Relaxed structures: GaSb/In0.125Al0.5625Ga0.3125As0.5Sb0.5 on GaSb(001)

Each layer is strained to the substrate's lattice, and an alloy is one quasirandom cell.

Bulk In0.125Al0.5625Ga0.3125As0.5Sb0.5, strained in its (001) plane (9 Al, 8 As, 5 Ga, 2 In and 8 Sb atoms), relaxed in r2SCAN+rVV10:
32
Lattice="8.6394 0 0 0 8.6394 0 0 0 11.5703" pbc="T T T"
Al 4.436 4.337 0.605
Al 8.495 4.453 0.698
Ga 4.347 8.607 0.698
In 8.626 8.521 0.8
Sb 2.178 4.431 2.041
As 6.433 4.364 2.113
As 2.299 8.511 2.104
As 6.351 8.615 2.188
Al 6.44 2.172 3.415
In 2.177 2.062 3.531
Al 6.357 6.487 3.523
Al 2.308 6.582 3.622
As 4.367 6.518 5.026
Sb 8.62 6.526 5.002
Sb 4.434 2.147 5.121
Sb 8.511 2.117 5.075
Al 4.343 4.467 6.422
Al 8.622 4.337 6.529
Al 4.447 8.512 6.539
Ga 8.505 8.618 6.637
Sb 2.209 4.345 7.995
Sb 6.434 4.349 8.024
Sb 2.178 8.61 8.009
As 6.438 8.585 8.039
Ga 6.362 2.05 9.398
Ga 2.298 2.16 9.494
Al 6.459 6.574 9.498
Ga 2.177 6.471 9.569
Sb 8.617 2.213 10.829
As 8.594 6.421 10.798
As 4.363 2.122 10.907
As 4.361 6.505 10.876

A superlattice of the two layers (14 Al, 12 As, 30 Ga, 4 In and 36 Sb atoms), relaxed in r2SCAN:
96
Lattice="8.6394 0 0 0 8.6394 0 0 0 35.6953" pbc="T T T"
Ga 4.334 4.447 0.768
Ga 8.622 4.362 0.778
Ga 4.36 8.537 0.759
Ga 8.593 8.619 0.817
Sb 2.161 4.352 2.279
Sb 6.475 4.371 2.319
Sb 2.169 8.629 2.266
Sb 6.463 8.605 2.354
Ga 2.18 2.166 3.783
Ga 6.457 2.177 3.807
Ga 2.153 6.493 3.826
Ga 6.483 6.476 3.893
Sb 0.004 2.165 5.311
Sb 4.313 2.167 5.35
Sb 0.014 6.482 5.376
Sb 4.303 6.48 5.371
Ga 0.003 0.017 6.866
Ga 4.315 0.006 6.88
Ga 0.005 4.308 6.871
Ga 4.313 4.319 6.886
Sb 2.154 0.006 8.4
Sb 6.485 0.004 8.395
Sb 2.155 4.314 8.405
Sb 6.483 4.316 8.401
Ga 2.154 2.158 9.923
Ga 6.484 2.156 9.927
Ga 2.153 6.48 9.921
Ga 6.485 6.483 9.926
Sb 4.313 2.15 11.434
Sb 4.315 6.485 11.444
Sb 0.006 2.16 11.454
Sb 0.004 6.476 11.46
Ga 4.317 4.309 12.945
Ga 0.015 0.002 12.978
Ga 4.303 0.006 12.977
Ga 0.003 4.313 12.989
Sb 2.159 0.003 14.536
Sb 6.479 0.012 14.467
Sb 2.182 4.307 14.497
Sb 6.459 4.297 14.48
Ga 6.47 2.142 16.024
Ga 2.185 6.456 16.036
Ga 6.456 6.485 15.951
Ga 2.173 2.173 16.067
Sb 8.6 6.393 17.459
Sb 4.363 6.48 17.546
Sb 4.342 2.134 17.597
Sb 8.621 2.222 17.557
Al 4.437 4.327 19.096
Al 8.506 4.354 19.122
Ga 4.354 8.604 19.126
In 8.62 8.578 19.161
Sb 2.166 4.421 20.496
As 2.284 8.509 20.508
As 6.456 4.341 20.56
As 6.369 8.615 20.603
Al 6.443 2.154 21.856
Al 6.381 6.487 21.943
In 2.182 2.041 21.968
Al 2.288 6.59 22.04
As 4.368 6.519 23.422
Sb 8.622 6.526 23.436
Sb 8.515 2.111 23.506
Sb 4.438 2.141 23.552
Al 4.343 4.473 24.833
Al 8.623 4.333 24.951
Al 4.448 8.503 24.953
Ga 8.504 8.616 25.062
Sb 2.212 4.345 26.408
Sb 6.433 4.352 26.435
Sb 2.18 8.608 26.422
As 6.436 8.583 26.45
Ga 6.361 2.049 27.805
Ga 2.301 2.158 27.904
Al 6.461 6.578 27.907
Ga 2.178 6.473 27.98
Sb 8.614 2.212 29.236
As 8.591 6.432 29.205
As 4.367 2.121 29.31
As 4.366 6.512 29.278
Al 4.445 4.341 30.56
Al 8.485 4.46 30.662
Ga 4.347 8.609 30.679
In 8.624 8.525 30.791
Sb 2.183 4.442 31.963
As 6.426 4.37 32.079
As 2.304 8.515 32.092
As 6.343 8.619 32.179
Al 6.436 2.187 33.387
In 2.178 2.1 33.472
Al 6.338 6.483 33.505
Al 2.322 6.554 33.573
Sb 8.631 6.51 34.924
Sb 8.522 2.154 35.019
As 4.348 6.485 35.012
Sb 4.419 2.181 35.077
